Relaxed point defects in La2Zr3N6 (C2/m)

Each is one defect in a periodic cell, named by the atoms that it adds and removes. Nearby atoms may have rearranged, and its site needn't be the most stable one. Unless it was free, the lattice is the bulk crystal's, which may come from another functional.

One interstitial He atom (HeLa4N12Zr6), relaxed in r2SCAN with the lattice free:
23
Lattice="5.776 0 -0.0023 12.5121 4.9692 5.9147 25.0242 0 11.8294" pbc="T T T"
Zr 7.807 1.603 3.023
N 11.595 1.728 4.245
N 14.482 3.176 4.233
La 15.507 1.626 5.978
La 18.395 3.267 5.977
He 15.503 4.936 5.979
N 19.42 1.727 7.712
N 16.533 3.177 7.723
N 19.254 4.936 7.805
Zr 23.205 1.603 8.934
Zr 20.319 3.3 8.938
Zr 23.208 4.936 8.937
N 26.994 1.727 10.148
N 21.382 4.936 10.078
N 24.108 3.175 10.16
La 30.907 1.636 11.892
La 28.019 3.277 11.893
N 29.045 1.726 13.638
N 31.932 3.176 13.627
N 34.657 4.936 13.708
Zr 35.717 3.3 14.849
Zr 32.829 4.936 14.847
N 36.785 4.936 15.983
